Relaxed structures from a DFT study of the etch step HBr(g) → Br (on 1 Hf) + H (on 1 O) (HBr splitting its H-Br bond, starting over Hf and O) on bare monoclinic HfO2(-111)

They can include metastable forms and reference structures, such as a clean host or a free molecule. Learned potentials proposed many of the starting structures, and made any amorphous part.

A slab (BrHHf36O72), relaxed in r2SCAN+rVV10 with the first 36 atoms held:
110
Lattice="11.8704 0 0 -4.9449 11.0328 0 0 0 25" pbc="T T F"
O 7.925 3.174 6
O 2.319 6.852 6
O -3.286 10.529 6
O 10.59 0.415 6.448
O 4.985 4.093 6.448
O -0.62 7.771 6.448
O 4.385 0.5 6.553
O -1.22 4.177 6.553
O 5.045 7.855 6.553
O 8.164 0.628 6.949
Hf 9.442 2.306 6.904
O 2.559 4.306 6.949
Hf 3.837 5.984 6.904
O -3.046 7.983 6.949
Hf -1.768 9.662 6.904
O 1.771 1.988 7.136
O 8.036 5.665 7.136
O 2.431 9.343 7.136
Hf 3.791 2.556 7.16
Hf -1.815 6.234 7.16
Hf 4.451 9.911 7.16
Hf 6.25 0.095 7.445
Hf 0.579 0.316 7.425
Hf 0.645 3.773 7.445
Hf 6.844 3.994 7.425
Hf 6.91 7.45 7.445
Hf 1.239 7.671 7.425
O 5.826 2.099 7.943
O 0.221 5.776 7.943
O 6.486 9.454 7.943
O -0.571 2.208 8.154
O 5.695 5.886 8.154
O 0.089 9.564 8.154
O 8.513 3.061 8.492
O 2.908 6.738 8.492
O -2.697 10.416 8.492
O 3.732 2.907 9.132
O -1.866 6.579 9.122
O 4.402 10.257 9.131
O 6.642 0.184 9.497
O 1.035 3.845 9.501
O 7.296 7.544 9.494
O 0.237 0.274 9.728
O 6.487 3.944 9.732
O 0.884 7.623 9.738
Hf 5.481 2.029 10.025
Hf -0.101 5.7 10.039
Hf 6.143 9.377 10.031
O 4.212 0.429 10.162
O -1.384 4.099 10.195
O 4.867 7.792 10.191
Hf -0.296 2.243 10.275
Hf 5.978 5.935 10.284
Hf 0.385 9.599 10.283
Hf 8.532 3.545 10.484
Hf 2.921 7.206 10.519
Hf -2.66 10.883 10.473
O 9.642 1.675 10.569
O 4.052 5.353 10.586
O -1.554 9.027 10.606
Hf 8.373 0.081 10.742
Hf -2.84 7.427 10.729
Hf 2.764 3.794 10.759
O 8.018 5.519 11.035
O 2.438 9.195 11.045
O 1.771 1.835 11.061
O 7.224 1.928 11.278
O 1.626 5.596 11.269
O -3.982 9.289 11.273
O 4.497 2.863 11.636
O -1.15 6.5 11.614
O 5.2 10.261 11.641
O -0.251 2.679 12.321
O 6.035 6.484 12.279
O 0.45 10.182 12.264
O 8.876 3.568 12.588
O 3.24 7.249 12.645
O -2.371 10.957 12.603
O 8.061 0.021 12.835
O -3.161 7.379 12.826
O 2.394 3.687 12.86
Hf 1.52 1.729 13.222
Hf 7.628 2.005 13.328
Hf 7.659 5.503 13.34
O 0.802 7.514 13.281
Hf 2.093 9.123 13.336
Hf -3.59 9.372 13.323
Hf 2.039 5.716 13.448
Hf 4.507 3.227 13.591
O 6.529 3.795 13.552
Hf -1.126 6.919 13.568
Hf 5.157 10.6 13.606
O 0.257 0.168 13.662
Hf -1.265 3.532 13.8
O 0.078 5.145 13.813
O 5.747 1.482 13.916
Hf 5.061 7.162 13.902
O 6.392 8.865 13.856
Hf -0.485 10.828 13.877
O 4.076 5.194 13.998
O 9.51 1.662 14.234
O -1.719 8.982 14.193
O 3.27 1.683 14.321
O -2.342 5.347 14.294
O 3.975 9.085 14.279
O 6.616 6.3 14.778
O 0.99 9.903 14.765
O 0.373 2.62 14.864
H 0.854 3.139 15.517
Br 2.273 6.628 15.941

A slab (BrHHf36O72), relaxed in r2SCAN+rVV10 with the first 36 atoms held:
110
Lattice="11.8704 0 0 -4.9449 11.0328 0 0 0 25" pbc="T T F"
O 7.925 3.174 6
O 2.319 6.852 6
O -3.286 10.529 6
O 10.59 0.415 6.448
O 4.985 4.093 6.448
O -0.62 7.771 6.448
O 4.385 0.5 6.553
O -1.22 4.177 6.553
O 5.045 7.855 6.553
O 8.164 0.628 6.949
Hf 9.442 2.306 6.904
O 2.559 4.306 6.949
Hf 3.837 5.984 6.904
O -3.046 7.983 6.949
Hf -1.768 9.662 6.904
O 1.771 1.988 7.136
O 8.036 5.665 7.136
O 2.431 9.343 7.136
Hf 3.791 2.556 7.16
Hf -1.815 6.234 7.16
Hf 4.451 9.911 7.16
Hf 6.25 0.095 7.445
Hf 0.579 0.316 7.425
Hf 0.645 3.773 7.445
Hf 6.844 3.994 7.425
Hf 6.91 7.45 7.445
Hf 1.239 7.671 7.425
O 5.826 2.099 7.943
O 0.221 5.776 7.943
O 6.486 9.454 7.943
O -0.571 2.208 8.154
O 5.695 5.886 8.154
O 0.089 9.564 8.154
O 8.513 3.061 8.492
O 2.908 6.738 8.492
O -2.697 10.416 8.492
O 3.732 2.907 9.136
O -1.869 6.563 9.132
O 4.403 10.256 9.128
O 6.633 0.184 9.498
O 1.041 3.859 9.503
O 7.299 7.531 9.497
O 0.231 0.267 9.739
O 6.496 3.95 9.73
O 0.88 7.612 9.734
Hf -0.11 5.692 10.034
Hf 6.148 9.38 10.032
Hf 5.463 2.043 10.063
O 4.209 0.428 10.192
O -1.39 4.107 10.188
O 4.87 7.791 10.184
Hf -0.272 2.249 10.277
Hf 5.966 5.921 10.273
Hf 0.376 9.602 10.266
Hf 8.547 3.518 10.477
Hf 2.924 7.222 10.483
Hf -2.672 10.895 10.504
O 9.656 1.669 10.577
O 4.039 5.367 10.59
O -1.571 9.023 10.564
Hf 8.369 0.079 10.732
Hf -2.828 7.445 10.731
Hf 2.803 3.741 10.795
O 8.03 5.505 11.049
O 2.417 9.203 11.017
O 1.765 1.841 11.066
O 7.24 1.922 11.26
O 1.619 5.59 11.294
O -3.995 9.264 11.278
O -1.096 6.554 11.649
O 5.173 10.226 11.65
O 4.505 2.884 11.665
O -0.248 2.747 12.282
O 6.035 6.451 12.287
O 0.383 10.062 12.272
O 8.845 3.587 12.605
O 3.212 7.289 12.59
O -2.395 10.898 12.609
O 8.024 0.008 12.818
O -3.191 7.345 12.827
O 2.452 3.69 12.913
Hf 7.744 5.397 13.209
Hf 1.42 1.775 13.35
Hf 7.588 2.01 13.313
Hf 1.984 5.702 13.337
Hf 2.04 9.167 13.333
Hf -3.613 9.346 13.333
O 6.486 3.823 13.458
O 0.208 0.102 13.612
Hf -1.15 6.906 13.62
O 0.866 7.481 13.609
Hf 5.122 10.59 13.613
O 5.689 1.458 13.743
Hf 4.468 3.22 13.802
Hf 4.973 7.194 13.793
Hf -1.175 3.464 13.882
O 0.082 5.163 13.88
O 6.362 8.795 13.887
Hf -0.547 10.837 13.865
O 9.476 1.598 14.192
O 3.849 5.428 14.207
O -1.748 8.938 14.218
O 3.251 1.613 14.317
O -2.365 5.357 14.31
O 3.919 9.043 14.296
O 0.324 2.578 14.775
O 6.545 6.192 14.835
O 0.98 9.969 14.764
H 6.266 5.476 15.445
Br 5.233 3.465 16.343
